Relaxed structures from a DFT study of interstitial O at the coincidence interface of tetragonal MoSi2(110) with two sheets of graphene

They can include metastable forms and reference structures, such as a clean host or a free molecule. Learned potentials proposed many of the starting structures, and made any amorphous part.

A periodic cell (Mo27OSi54), relaxed in r2SCAN+rVV10:
82
Lattice="9.5909 0 0 0 9.5909 0 4.7955 4.7955 11.7096" pbc="T T T"
Mo 6.39 0.01 0.027
Mo 6.39 3.189 0.027
Mo 6.39 6.395 0.008
Si 4.646 1.6 1.201
Si 8.134 1.599 1.2
Si 1.595 1.6 1.276
Si 1.595 4.807 1.285
Si 4.754 4.807 1.273
Si 8.026 4.807 1.273
Si 1.595 7.984 1.285
Si 4.754 7.983 1.273
Si 8.026 7.983 1.273
Si 6.391 3.313 2.531
Si 6.39 9.477 2.532
Si 3.175 3.208 2.61
Si 9.605 3.208 2.61
Si 3.195 6.395 2.629
Si 6.39 6.395 2.62
Si 9.586 6.395 2.629
Si 3.176 9.581 2.61
Si 9.605 9.581 2.61
O 6.391 1.6 3.032
Mo 1.595 1.6 3.883
Mo 4.8 4.775 3.896
Mo 7.982 4.777 3.895
Mo 11.186 4.808 3.912
Mo 4.798 8.013 3.895
Mo 7.981 8.014 3.896
Mo 11.185 7.982 3.913
Mo 4.599 11.19 4.007
Mo 8.182 11.19 4.009
Si 3.163 3.209 5.223
Si 6.39 3.169 5.245
Si 9.617 3.209 5.223
Si 3.19 6.395 5.195
Si 6.39 6.395 5.188
Si 9.59 6.395 5.195
Si 3.163 9.581 5.223
Si 6.39 9.622 5.245
Si 9.617 9.581 5.223
Si 4.792 4.791 6.525
Si 7.99 4.791 6.525
Si 11.186 4.804 6.533
Si 4.791 7.998 6.525
Si 7.989 7.998 6.525
Si 11.186 7.986 6.533
Si 4.766 11.19 6.532
Si 8.016 11.19 6.532
Si 11.186 11.19 6.547
Mo 9.599 3.209 7.826
Mo 12.772 3.209 7.826
Mo 6.39 6.395 7.797
Mo 9.583 6.395 7.813
Mo 12.788 6.395 7.813
Mo 6.39 9.593 7.818
Mo 9.599 9.581 7.826
Mo 12.772 9.581 7.826
Mo 6.39 12.788 7.818
Si 4.795 4.79 9.088
Si 7.985 4.79 9.088
Si 11.186 4.8 9.102
Si 4.795 8.001 9.088
Si 7.985 8.001 9.088
Si 11.186 7.991 9.102
Si 4.784 11.191 9.093
Si 7.996 11.191 9.093
Si 11.186 11.191 9.105
Si 6.39 6.395 10.4
Si 9.584 6.395 10.411
Si 12.787 6.395 10.41
Si 6.39 9.604 10.406
Si 9.59 9.592 10.424
Si 12.782 9.593 10.424
Si 6.39 12.777 10.406
Si 9.59 12.788 10.424
Si 12.782 12.788 10.424
Mo 4.813 8.01 11.686
Mo 7.967 8.01 11.686
Mo 4.795 11.19 11.708
Mo 7.985 11.19 11.708
Mo 4.813 14.371 11.686
Mo 7.968 14.371 11.686

A periodic cell (Mo27OSi54), relaxed in r2SCAN+rVV10:
82
Lattice="9.5909 0 0 0 9.5909 0 4.7955 4.7955 11.7096" pbc="T T T"
Mo 6.21 3.091 0.408
Mo 9.396 3.11 0.423
Mo 2.985 6.317 0.408
Mo 6.193 6.299 0.421
Mo 9.376 6.312 0.425
Mo 3.004 9.502 0.423
Mo 6.206 9.482 0.425
Mo 9.387 9.493 0.419
Mo 3.047 3.153 0.642
Si 1.405 1.511 1.69
Si 4.6 1.52 1.737
Si 7.798 1.5 1.705
Si 1.414 4.706 1.738
Si 4.598 4.705 1.745
Si 7.789 4.702 1.706
Si 1.394 7.904 1.705
Si 4.596 7.895 1.706
Si 7.796 7.902 1.702
Si 6.2 3.101 3.038
Si 9.394 3.102 3.033
Si 2.995 6.306 3.038
Si 6.194 6.299 3.029
Si 9.394 6.296 3.03
Si 2.996 9.5 3.033
Si 6.19 9.499 3.03
Si 9.397 9.503 3.028
Si 2.996 3.101 3.091
Mo 4.6 4.706 4.335
Mo 7.795 4.695 4.308
Mo 10.978 4.708 4.336
Mo 4.589 7.901 4.308
Mo 7.794 7.9 4.297
Mo 10.986 7.902 4.315
Mo 4.602 11.083 4.336
Mo 7.796 11.092 4.315
Mo 10.983 11.089 4.325
Si 2.994 3.1 5.606
Si 6.191 3.098 5.602
Si 9.39 3.099 5.604
Si 2.991 6.297 5.601
Si 6.171 6.277 5.575
Si 9.4 6.286 5.591
Si 2.993 9.496 5.604
Si 6.18 9.506 5.591
Si 9.396 9.503 5.596
Si 7.755 7.861 6.774
Si 4.58 4.686 6.911
Si 7.79 4.678 6.914
Si 10.991 4.69 6.926
Si 4.573 7.895 6.914
Si 10.999 7.895 6.927
Si 4.584 11.097 6.926
Si 7.789 11.105 6.927
Si 10.996 11.102 6.928
Mo 6.137 6.244 8.117
Mo 9.406 6.279 8.186
Mo 12.576 6.293 8.219
Mo 6.173 9.511 8.186
Mo 9.397 9.503 8.22
Mo 12.583 9.494 8.221
Mo 6.187 12.682 8.218
Mo 9.388 12.689 8.221
Mo 12.58 12.685 8.223
Si 7.819 7.926 9.062
Si 4.576 4.683 9.483
Si 7.777 4.719 9.498
Si 11.003 4.682 9.5
Si 4.613 7.883 9.498
Si 10.976 7.89 9.513
Si 4.576 11.109 9.5
Si 7.784 11.082 9.513
Si 10.987 11.093 9.515
O 7.34 7.445 10.504
Si 6.127 6.232 10.773
Si 12.591 6.301 10.837
Si 12.59 9.49 10.836
Si 6.195 12.697 10.837
Si 9.384 12.696 10.836
Si 12.582 12.688 10.844
Si 9.478 6.209 10.863
Si 9.415 9.521 10.878
Si 6.104 9.584 10.863

A periodic cell (Mo27OSi54), relaxed in r2SCAN+rVV10:
82
Lattice="9.5909 0 0 0 9.5909 0 4.7955 4.7955 11.7096" pbc="T T T"
Si 7.957 1.401 0.42
Si 1.678 1.463 0.435
Si 7.895 7.68 0.435
Si 4.783 1.37 0.462
Si 1.587 4.576 0.461
Si 4.79 4.568 0.454
Si 7.988 4.575 0.462
Si 1.656 7.702 0.525
Si 4.782 7.771 0.461
O 0.443 8.915 0.794
Si 3.206 2.988 1.798
Si 6.386 2.972 1.782
Si 9.589 2.962 1.785
Si 3.205 6.152 1.815
Si 6.37 6.152 1.798
Si 9.595 6.189 1.8
Si 3.169 9.354 1.8
Si 6.397 9.36 1.786
Si 9.553 9.396 2.235
Mo 1.608 1.391 3.112
Mo 4.789 1.373 3.078
Mo 7.975 1.383 3.078
Mo 1.594 4.561 3.079
Mo 4.793 4.565 3.076
Mo 7.984 4.569 3.078
Mo 7.967 7.75 3.112
Mo 4.797 7.764 3.079
Mo 1.644 7.713 3.181
Si 3.198 2.977 4.372
Si 6.376 2.982 4.37
Si 9.584 2.984 4.371
Si 9.583 6.149 4.384
Si 3.201 6.157 4.387
Si 6.381 6.16 4.372
Si 3.209 9.366 4.384
Si 6.374 9.365 4.372
Si 9.617 9.332 4.524
Si 4.788 4.57 5.692
Si 7.983 4.569 5.694
Si 11.182 4.567 5.697
Si 11.202 7.747 5.722
Si 4.79 7.767 5.697
Si 7.972 7.756 5.708
Si 4.789 10.966 5.694
Si 7.976 10.972 5.702
Si 11.193 10.977 5.707
Mo 3.18 2.963 6.962
Mo 6.389 2.969 6.973
Mo 9.577 2.971 6.983
Mo 3.181 6.177 6.964
Mo 6.395 6.178 6.962
Mo 9.578 6.165 6.991
Mo 3.193 9.371 6.99
Mo 6.387 9.372 6.983
Mo 9.579 9.37 7
Si 4.786 4.572 8.207
Si 7.979 4.572 8.265
Si 11.173 4.572 8.26
Si 4.786 7.776 8.26
Si 7.979 7.767 8.268
Si 11.179 7.77 8.269
Si 4.786 10.97 8.265
Si 7.975 10.974 8.271
Si 11.182 10.97 8.268
Si 6.367 6.176 9.561
Si 9.584 6.172 9.592
Si 12.774 6.175 9.553
Si 6.388 9.374 9.593
Si 9.577 9.372 9.596
Si 12.777 9.365 9.592
Si 6.377 12.572 9.608
Si 9.575 12.561 9.593
Si 12.773 12.582 9.561
Mo 4.734 4.624 10.656
Mo 7.977 4.58 10.875
Mo 11.162 4.561 10.89
Mo 4.797 7.787 10.89
Mo 7.997 7.782 10.873
Mo 11.18 7.769 10.877
Mo 4.778 10.972 10.875
Mo 7.986 10.963 10.879
Mo 11.167 10.952 10.873

A periodic cell (Mo27OSi54), relaxed in r2SCAN+rVV10:
82
Lattice="9.5909 0 0 0 9.5909 0 4.7955 4.7955 11.7096" pbc="T T T"
Mo 3.288 0.047 0.01
Mo 6.385 0.009 0.01
Mo 9.469 0.192 0.01
Mo 0.009 3.192 0.01
Mo 3.212 3.19 0.01
Mo 6.379 3.192 0.01
Mo 9.467 6.19 0.01
Mo 3.288 6.333 0.011
Mo 6.385 6.374 0.01
O 0.844 7.986 0.009
Si 1.606 1.594 1.303
Si 4.827 1.618 1.313
Si 7.965 1.636 1.322
Si 7.965 4.746 1.322
Si 1.606 4.789 1.303
Si 4.826 4.765 1.313
Si 4.839 7.986 1.304
Si 7.968 7.986 1.302
Si 1.922 7.989 1.372
Si 3.2 3.191 2.631
Si 6.392 3.191 2.648
Si 9.6 3.191 2.628
Si 3.242 6.316 2.643
Si 6.407 6.387 2.634
Si 9.574 6.375 2.599
Si 6.407 9.586 2.634
Si 9.574 9.598 2.599
Si 3.243 9.657 2.643
Mo 1.594 7.987 3.848
Mo 1.609 4.787 3.918
Mo 4.812 4.782 3.934
Mo 7.988 4.781 3.929
Mo 4.796 7.987 3.914
Mo 7.985 7.987 3.925
Mo 1.609 11.187 3.918
Mo 4.812 11.192 3.933
Mo 7.988 11.192 3.929
Si 3.201 3.191 5.209
Si 6.403 3.192 5.226
Si 9.593 3.192 5.202
Si 3.2 6.389 5.197
Si 6.397 6.391 5.207
Si 9.59 6.386 5.184
Si 3.2 9.584 5.198
Si 6.398 9.583 5.207
Si 9.59 9.587 5.184
Si 4.795 4.792 6.546
Si 7.996 4.789 6.533
Si 11.194 4.788 6.523
Si 4.798 7.987 6.528
Si 7.997 7.987 6.521
Si 11.199 7.987 6.505
Si 4.795 11.182 6.546
Si 7.996 11.185 6.533
Si 11.193 11.186 6.523
Mo 6.404 6.391 7.812
Mo 9.607 6.396 7.797
Mo 12.783 6.397 7.801
Mo 6.404 9.582 7.812
Mo 9.607 9.577 7.797
Mo 12.783 9.577 7.801
Mo 9.591 12.782 7.816
Mo 12.781 12.782 7.805
Mo 6.39 12.782 7.882
Si 4.778 4.803 9.13
Si 11.202 4.791 9.097
Si 8.038 4.862 9.087
Si 4.804 7.987 9.102
Si 7.995 7.987 9.099
Si 11.187 7.987 9.083
Si 8.037 11.112 9.087
Si 4.778 11.17 9.131
Si 11.202 11.183 9.096
Si 6.401 6.389 10.427
Si 9.622 6.413 10.418
Si 12.761 6.432 10.409
Si 12.76 9.541 10.408
Si 6.401 9.585 10.427
Si 9.622 9.56 10.418
Si 6.718 12.784 10.358
Si 9.635 12.782 10.426
Si 12.764 12.782 10.428

A periodic cell (Mo27OSi54), relaxed in r2SCAN+rVV10:
82
Lattice="9.5909 0 0 0 9.5909 0 4.7955 4.7955 11.7096" pbc="T T T"
Mo 3.189 0.028 0.019
Mo 6.397 0.018 0.024
Mo 9.599 0.039 0.024
Mo 3.178 3.209 0.024
Mo 6.378 3.202 0.008
Mo 9.586 3.222 0.02
Mo 0.012 6.43 0.007
Mo 3.198 6.411 0.023
Mo 6.438 6.364 0.241
Si 1.598 1.619 1.302
Si 4.786 1.616 1.305
Si 7.989 1.626 1.306
Si 1.591 4.819 1.305
Si 4.808 4.814 1.338
Si 7.991 4.816 1.344
Si 1.6 8.02 1.304
Si 4.798 8.009 1.29
Si 7.992 7.999 1.336
Si 3.195 3.224 2.63
Si 6.389 3.214 2.638
Si 9.586 3.221 2.628
Si 3.196 6.418 2.633
Si 9.592 6.419 2.637
Si 3.199 9.608 2.627
Si 6.389 9.611 2.633
Si 9.583 9.612 2.63
Si 6.388 6.419 2.69
Mo 1.596 1.62 3.897
Mo 4.788 1.619 3.914
Mo 7.982 1.619 3.907
Mo 4.779 4.812 3.936
Mo 7.993 4.814 3.934
Mo 11.188 4.826 3.907
Mo 4.785 8.022 3.925
Mo 7.994 8.028 3.936
Mo 11.188 8.02 3.914
Si 3.202 3.234 5.19
Si 6.384 3.224 5.201
Si 9.564 3.244 5.175
Si 3.192 6.421 5.204
Si 6.386 6.421 5.206
Si 9.584 6.423 5.201
Si 3.198 9.609 5.195
Si 6.386 9.616 5.204
Si 9.573 9.605 5.19
Si 11.149 11.252 6.374
Si 4.793 4.83 6.526
Si 7.973 4.834 6.511
Si 11.182 4.842 6.514
Si 4.799 8.009 6.527
Si 7.977 8.014 6.526
Si 11.182 8.006 6.526
Si 4.801 11.216 6.526
Si 7.966 11.216 6.514
Mo 9.53 3.278 7.717
Mo 3.208 3.241 7.785
Mo 6.378 3.227 7.819
Mo 6.382 6.426 7.822
Mo 9.581 6.43 7.818
Mo 12.781 6.422 7.82
Mo 6.386 9.617 7.82
Mo 9.567 9.6 7.787
Mo 12.79 9.608 7.819
Si 11.212 11.183 8.662
Si 4.806 4.839 9.099
Si 7.969 4.838 9.083
Si 11.171 4.802 9.097
Si 4.789 8.018 9.115
Si 7.97 8.003 9.101
Si 11.177 8.029 9.112
Si 4.777 11.222 9.112
Si 8.007 11.229 9.098
O 10.742 11.676 10.103
Si 6.385 6.423 10.444
Si 9.588 6.414 10.437
Si 12.777 6.416 10.436
Si 6.392 9.621 10.435
Si 6.393 12.811 10.437
Si 9.52 12.88 10.373
Si 9.499 9.528 10.464
Si 12.807 9.589 10.477
Si 12.871 12.904 10.461

A periodic cell (Mo27OSi54), relaxed in r2SCAN+rVV10:
82
Lattice="9.5909 0 0 0 9.5909 0 4.7955 4.7955 11.7096" pbc="T T T"
Si 1.613 1.445 0.816
Si 4.822 1.452 0.82
Si 8.002 1.456 0.804
Si 4.83 4.662 0.816
Si 7.995 4.662 0.804
Si 1.614 7.871 0.803
Si 4.819 7.864 0.804
Si 7.997 7.869 0.802
Si 1.648 4.628 0.956
Si 6.411 3.063 2.129
Si 9.593 3.053 2.14
Si 3.223 6.273 2.14
Si 6.41 6.262 2.126
Si 9.597 6.268 2.134
Si 3.212 9.454 2.129
Si 6.409 9.457 2.124
Si 9.604 9.456 2.126
Si 3.232 3.043 2.155
Mo 1.608 1.461 3.422
Mo 4.802 1.473 3.396
Mo 8.016 1.474 3.394
Mo 1.608 4.666 3.433
Mo 4.814 4.667 3.423
Mo 8.008 4.668 3.415
Mo 4.801 7.85 3.394
Mo 1.607 7.858 3.415
Mo 8.01 7.856 3.405
Si 6.407 9.459 4.639
Si 3.209 3.066 4.701
Si 6.407 3.072 4.692
Si 9.6 3.063 4.7
Si 3.212 6.265 4.7
Si 6.406 6.266 4.697
Si 9.596 6.27 4.703
Si 3.203 9.459 4.692
Si 9.6 9.459 4.697
Si 4.807 4.661 6.024
Si 8.009 4.67 6.025
Si 11.198 4.668 6.028
Si 4.803 7.878 5.992
Si 7.997 7.868 6.04
Si 11.196 7.857 6.025
Si 4.804 11.062 5.985
Si 7.988 11.063 5.994
Si 11.205 11.059 6.024
Mo 6.354 9.51 7.089
Mo 3.21 3.065 7.309
Mo 6.418 3.082 7.322
Mo 9.618 3.078 7.305
Mo 3.197 6.248 7.305
Mo 6.399 6.269 7.307
Mo 9.607 6.259 7.311
Mo 3.192 9.448 7.322
Mo 9.598 9.468 7.306
Si 4.814 4.667 8.604
Si 8.003 4.668 8.602
Si 11.207 4.659 8.595
Si 4.721 7.773 8.576
Si 11.198 7.863 8.602
Si 4.783 11.083 8.562
Si 8.096 11.146 8.578
Si 11.199 11.052 8.604
Si 8.072 7.794 8.666
O 6.864 9.011 8.936
Si 12.786 6.244 9.939
Si 6.421 6.281 9.942
Si 9.586 9.445 9.942
Si 12.812 9.452 9.927
Si 6.414 12.644 9.927
Si 9.622 12.671 9.94
Si 12.802 12.655 9.924
Si 9.622 6.244 9.956
Si 6.378 9.487 10.377
Mo 4.81 4.661 11.219
Mo 8.011 4.653 11.221
Mo 11.21 4.656 11.217
Mo 11.214 7.855 11.221
Mo 4.801 11.065 11.219
Mo 11.206 11.056 11.219
Mo 4.793 7.842 11.253
Mo 8.061 7.805 11.323
Mo 8.025 11.074 11.254

A periodic cell (Mo27OSi54), relaxed in r2SCAN+rVV10:
82
Lattice="9.5909 0 0 0 9.5909 0 4.7955 4.7955 11.7096" pbc="T T T"
Mo 9.586 3.217 0.01
Mo 3.22 9.582 0.01
Si 1.629 1.626 1.25
Si 4.804 1.595 1.291
Si 7.909 1.689 1.264
Si 1.598 4.801 1.291
Si 4.796 4.793 1.283
Si 8 4.802 1.29
Si 1.692 7.905 1.265
Si 4.805 7.997 1.29
Si 7.931 7.928 1.355
O 9.146 9.14 1.624
Si 3.201 3.198 2.612
Si 6.382 3.214 2.627
Si 9.59 3.187 2.615
Si 3.217 6.378 2.627
Si 6.382 6.378 2.644
Si 9.583 6.415 2.63
Si 3.191 9.586 2.615
Si 6.419 9.579 2.63
Si 9.625 9.622 3.066
Mo 1.611 1.608 3.907
Mo 4.798 1.599 3.907
Mo 7.979 1.617 3.941
Mo 1.603 4.794 3.907
Mo 4.794 4.79 3.905
Mo 7.993 4.787 3.909
Mo 1.62 7.975 3.942
Mo 4.79 7.989 3.909
Mo 7.943 7.939 4.011
Si 3.21 3.207 5.199
Si 6.389 3.203 5.201
Si 9.594 3.21 5.201
Si 3.205 6.386 5.201
Si 6.385 6.382 5.217
Si 9.595 6.375 5.213
Si 3.213 9.591 5.201
Si 6.378 9.591 5.213
Si 9.56 9.557 5.354
Si 4.799 4.795 6.521
Si 7.997 4.793 6.526
Si 11.195 4.795 6.523
Si 4.797 7.993 6.526
Si 11.206 7.982 6.537
Si 4.798 11.192 6.523
Si 7.986 11.202 6.537
Si 11.202 11.198 6.532
Si 7.976 7.972 6.552
Mo 3.192 6.404 7.791
Mo 6.406 6.402 7.793
Mo 9.6 6.391 7.82
Mo 3.2 9.598 7.813
Mo 6.394 9.597 7.82
Mo 9.599 9.596 7.83
Mo 3.198 12.785 7.802
Mo 6.407 12.78 7.791
Mo 9.601 12.788 7.813
Si 4.801 4.798 9.037
Si 8.005 4.797 9.09
Si 11.199 4.798 9.095
Si 4.8 8.002 9.09
Si 7.998 7.995 9.099
Si 11.198 7.992 9.097
Si 4.801 11.196 9.094
Si 7.995 11.195 9.098
Si 11.202 11.199 9.1
Si 6.404 6.4 10.383
Si 9.595 6.398 10.422
Si 12.811 6.402 10.39
Si 6.402 9.591 10.422
Si 9.601 9.597 10.426
Si 12.79 9.6 10.422
Si 6.405 12.807 10.39
Si 9.604 12.787 10.422
Si 12.801 12.798 10.437
Mo 4.852 4.85 11.486
Mo 11.201 4.806 11.704
Mo 7.998 7.995 11.707
Mo 11.181 8.008 11.703
Mo 4.809 11.198 11.704
Mo 8.011 11.178 11.703
Mo 11.192 11.189 11.708

A periodic cell (Mo27OSi54), relaxed in r2SCAN+rVV10:
82
Lattice="9.5909 0 0 0 9.5909 0 4.7955 4.7955 11.7096" pbc="T T T"
Mo 9.562 3.191 0.009
Mo 9.562 6.382 0.008
Mo 3.185 9.582 0.002
Mo 6.375 9.582 0.013
Mo 9.576 9.582 0.079
Si 1.597 1.603 1.327
Si 4.764 1.591 1.293
Si 7.929 1.661 1.284
Si 1.571 4.786 1.299
Si 4.779 4.787 1.279
Si 7.971 4.787 1.295
Si 7.928 7.911 1.283
Si 1.597 7.97 1.327
Si 4.764 7.982 1.293
Si 3.206 3.232 2.605
Si 6.345 3.213 2.614
Si 9.565 3.188 2.623
Si 3.205 6.342 2.605
Si 6.344 6.36 2.614
Si 9.565 6.384 2.623
Si 3.202 9.582 2.624
Si 6.331 9.582 2.622
Si 9.249 9.58 2.555
Mo 4.786 1.604 3.916
Mo 7.883 1.644 3.916
Mo 1.704 1.788 3.917
Mo 4.792 4.786 3.916
Mo 7.959 4.787 3.916
Mo 11.162 4.786 3.916
Mo 1.702 7.785 3.916
Mo 7.883 7.931 3.916
Mo 4.786 7.969 3.916
O 10.327 9.583 3.918
Si 3.206 3.232 5.228
Si 6.345 3.213 5.219
Si 9.565 3.188 5.209
Si 3.205 6.341 5.228
Si 6.344 6.36 5.219
Si 9.565 6.384 5.209
Si 3.202 9.583 5.208
Si 6.331 9.582 5.21
Si 9.248 9.581 5.279
Si 7.971 4.787 6.537
Si 11.163 4.786 6.534
Si 7.928 7.911 6.549
Si 4.764 7.982 6.54
Si 11.188 7.97 6.506
Si 4.765 11.182 6.54
Si 11.188 11.194 6.506
Si 7.929 11.252 6.549
Si 4.779 4.787 6.554
Mo 6.359 6.377 7.839
Mo 9.562 6.382 7.824
Mo 12.774 6.376 7.835
Mo 6.375 9.582 7.82
Mo 9.576 9.582 7.754
Mo 12.776 9.582 7.831
Mo 6.359 12.787 7.84
Mo 9.562 12.782 7.824
Mo 12.774 12.787 7.835
Si 4.768 4.786 9.132
Si 7.969 4.786 9.115
Si 11.168 4.786 9.108
Si 4.773 7.986 9.113
Si 7.971 7.985 9.104
Si 11.171 7.981 9.09
Si 4.773 11.178 9.113
Si 7.97 11.179 9.104
Si 11.171 11.182 9.09
Si 9.569 6.383 10.429
Si 12.766 6.384 10.439
Si 6.373 9.582 10.434
Si 9.563 9.582 10.411
Si 12.765 9.582 10.427
Si 9.568 12.781 10.429
Si 12.766 12.78 10.439
Si 6.376 6.387 10.452
Si 6.376 12.777 10.452
Mo 7.978 7.992 11.707
Mo 11.154 7.991 11.703
Mo 7.978 11.172 11.707
Mo 11.154 11.172 11.703

A periodic cell (C52Mo24Si48), relaxed in r2SCAN+rVV10 with the first 38 atoms held:
124
Lattice="9.0194 0 0 4.4882 7.8234 0 0.1431 -0.2157 21.3268" pbc="T T T"
C 0.229 -0.022 15.705
C 7.858 0.377 15.691
C 2.656 0.578 15.69
C 1.267 0.98 15.689
C 5.082 1.182 15.696
C 3.694 1.58 15.696
C 7.508 1.781 15.691
C 6.119 2.185 15.692
C 9.935 2.381 15.688
C 8.547 2.784 15.687
C 3.344 2.985 15.715
C 10.972 3.387 15.701
C 5.771 3.59 15.687
C 4.384 3.991 15.701
C 8.198 4.189 15.678
C 6.811 4.592 15.677
C 10.623 4.79 15.678
C 9.237 5.19 15.684
C 4.03 5.392 15.701
C 11.661 5.792 15.689
C 6.461 5.994 15.694
C 5.07 6.396 15.718
C 8.884 6.595 15.711
C 7.495 6.999 15.694
C 11.312 7.197 15.695
C 9.923 7.601 15.713
Si 2.821 0.325 19.047
Si 11.767 5.507 19.044
Si 7.336 0.313 19.058
Si 5.017 1.593 19.059
Si 9.534 1.587 19.059
Mo 2.789 2.919 19.106
Mo 7.305 2.905 19.114
Si 5.071 4.234 19.056
Si 9.578 4.234 19.067
Si 7.263 5.503 19.064
Mo 5.035 6.819 19.105
Mo 9.533 6.828 19.109
Si 2.659 0.524 2.23
Si 7.17 0.523 2.231
Si 4.897 1.82 2.23
Si 9.407 1.819 2.231
Mo 2.646 3.128 2.229
Mo 7.156 3.127 2.23
Si 4.904 4.435 2.231
Si 9.414 4.436 2.231
Si 7.142 5.731 2.232
Si 11.652 5.731 2.231
Mo 4.89 7.039 2.23
Mo 9.399 7.04 2.229
Mo 3.779 1.171 4.488
Mo 8.289 1.172 4.488
Si 1.527 2.479 4.488
Si 6.037 2.479 4.488
Si 3.765 3.775 4.487
Si 8.275 3.776 4.489
Mo 6.023 5.083 4.489
Mo 10.533 5.083 4.489
Si 3.771 6.392 4.489
Si 8.281 6.391 4.489
Si 6.008 7.687 4.488
Si 10.519 7.687 4.488
Mo 2.646 3.127 6.73
Mo 7.157 3.128 6.731
Mo 4.889 7.041 6.732
Mo 9.401 7.037 6.731
Si 2.67 0.527 6.768
Si 7.179 0.529 6.77
Si 4.89 1.813 6.767
Si 9.399 1.816 6.77
Si 4.912 4.442 6.768
Si 9.423 4.44 6.772
Si 7.132 5.726 6.77
Si 11.643 5.726 6.772
Mo 3.785 1.162 8.929
Mo 8.29 1.181 8.938
Mo 6.013 5.087 8.935
Mo 10.535 5.08 8.939
Si 1.552 2.493 8.991
Si 6.058 2.491 8.98
Si 3.744 3.761 8.984
Si 8.249 3.769 9
Si 3.789 6.409 9
Si 8.302 6.395 8.988
Si 5.988 7.677 8.989
Si 10.504 7.671 8.987
C 8.858 1.287 12.346
C 10.583 4.698 12.344
C 5.379 4.897 12.349
C 6.418 5.903 12.349
C 0.189 -0.118 12.366
C 4.003 0.084 12.368
C 2.614 0.487 12.368
C 6.43 0.684 12.372
C 5.042 1.086 12.374
C 7.467 1.689 12.36
C 2.265 1.893 12.374
C 9.897 2.292 12.36
C 4.692 2.491 12.383
C 3.305 2.894 12.383
C 7.118 3.093 12.38
C 5.732 3.492 12.375
C 9.544 3.694 12.358
C 8.156 4.094 12.371
C 2.955 4.297 12.366
C 3.99 5.301 12.367
C 7.807 5.5 12.366
C 10.231 6.104 12.357
C 8.841 6.503 12.371
C 12.658 6.703 12.371
C 11.269 7.106 12.372
C 6.065 7.308 12.364
Mo 3.92 0.958 21.313
Mo 8.432 0.954 21.314
Si 1.679 2.269 21.275
Si 6.189 2.268 21.277
Si 3.899 3.556 21.275
Si 8.409 3.554 21.278
Mo 6.166 4.867 21.316
Mo 10.676 4.868 21.314
Si 3.923 6.18 21.273
Si 8.432 6.182 21.277
Si 6.143 7.466 21.274
Si 10.652 7.466 21.275

A periodic cell (C52Mo24OSi48), relaxed in r2SCAN+rVV10 with the first 38 atoms held:
125
Lattice="9.0194 0 0 4.4882 7.8234 0 0.1431 -0.2157 21.3268" pbc="T T T"
C 0.229 -0.022 15.705
C 7.858 0.377 15.692
C 2.656 0.578 15.69
C 1.267 0.98 15.689
C 5.082 1.182 15.696
C 3.694 1.58 15.695
C 7.508 1.781 15.691
C 6.119 2.185 15.692
C 9.935 2.381 15.688
C 8.547 2.784 15.687
C 3.344 2.985 15.715
C 10.973 3.387 15.701
C 5.771 3.59 15.687
C 4.384 3.991 15.701
C 8.198 4.189 15.678
C 6.811 4.592 15.677
C 10.623 4.79 15.678
C 9.237 5.19 15.684
C 4.03 5.392 15.701
C 11.661 5.792 15.689
C 6.461 5.994 15.694
C 5.07 6.396 15.718
C 8.884 6.595 15.711
C 7.495 6.999 15.694
C 11.312 7.197 15.695
C 9.923 7.601 15.713
Si 2.821 0.325 19.046
Si 11.767 5.507 19.044
Si 7.336 0.313 19.058
Si 5.017 1.593 19.059
Si 9.534 1.587 19.059
Mo 2.789 2.919 19.106
Mo 7.305 2.905 19.115
Si 5.071 4.234 19.056
Si 9.578 4.234 19.067
Si 7.263 5.503 19.064
Mo 5.035 6.819 19.105
Mo 9.533 6.828 19.109
Si 2.658 0.519 2.216
Si 7.169 0.518 2.218
Si 4.897 1.816 2.215
Si 9.407 1.814 2.218
Mo 2.645 3.123 2.218
Mo 7.155 3.123 2.217
Si 4.902 4.431 2.218
Si 9.412 4.431 2.215
Si 7.14 5.727 2.219
Si 11.651 5.728 2.217
Mo 4.889 7.034 2.211
Mo 9.398 7.035 2.218
Mo 3.776 1.165 4.468
Mo 8.293 1.156 4.464
Si 1.523 2.473 4.472
Si 6.037 2.472 4.466
Si 3.764 3.768 4.471
Si 8.274 3.768 4.467
Mo 6.016 5.085 4.467
Mo 10.532 5.078 4.469
Si 3.774 6.387 4.464
Si 8.28 6.383 4.472
Si 6.003 7.679 4.464
Si 10.518 7.683 4.473
Si 2.675 0.519 6.714
Si 4.883 1.804 6.74
Mo 2.642 3.119 6.716
Mo 7.159 3.112 6.673
Si 4.918 4.415 6.743
Si 9.423 4.434 6.745
Si 7.141 5.702 6.744
Si 11.636 5.71 6.714
Mo 4.891 7.025 6.738
Mo 9.399 7.031 6.716
Si 7.174 0.529 6.751
Si 9.392 1.814 6.751
Mo 3.753 1.15 8.903
Mo 8.239 1.25 8.9
Si 6.026 2.488 8.912
Si 8.255 3.785 8.927
Mo 6.036 5.032 8.888
Mo 10.55 5.094 8.91
Si 12.73 6.394 8.931
Si 6.025 7.723 8.929
Si 10.545 2.514 8.994
Si 3.748 3.75 8.984
Si 8.297 6.381 8.986
Si 10.483 7.698 8.99
O 5.061 6.719 10.034
C 4.054 0.236 12.448
C 6.48 0.838 12.448
C 5.092 1.24 12.443
C 8.908 1.438 12.448
C 7.517 1.842 12.442
C 9.947 2.444 12.441
C 9.594 3.847 12.427
C 8.205 4.248 12.445
C 10.633 4.851 12.425
C 10.281 6.256 12.44
C 0.239 0.036 12.498
C 2.663 0.638 12.464
C 2.315 2.044 12.453
C 4.742 2.645 12.453
C 3.354 3.046 12.455
C 7.168 3.246 12.453
C 5.78 3.647 12.46
C 3.005 4.45 12.45
C 5.429 5.052 12.475
C 4.04 5.453 12.482
C 7.855 5.653 12.459
C 6.468 6.056 12.484
C 8.893 6.656 12.453
C 12.707 6.856 12.493
C 11.32 7.258 12.461
C 6.116 7.459 12.497
Mo 3.919 0.956 21.306
Mo 8.431 0.952 21.308
Si 1.679 2.267 21.269
Si 6.188 2.265 21.27
Si 3.899 3.554 21.269
Si 8.409 3.552 21.272
Mo 6.166 4.864 21.309
Mo 10.676 4.866 21.307
Si 3.922 6.178 21.266
Si 8.431 6.18 21.271
Si 6.143 7.464 21.267
Si 10.652 7.464 21.269
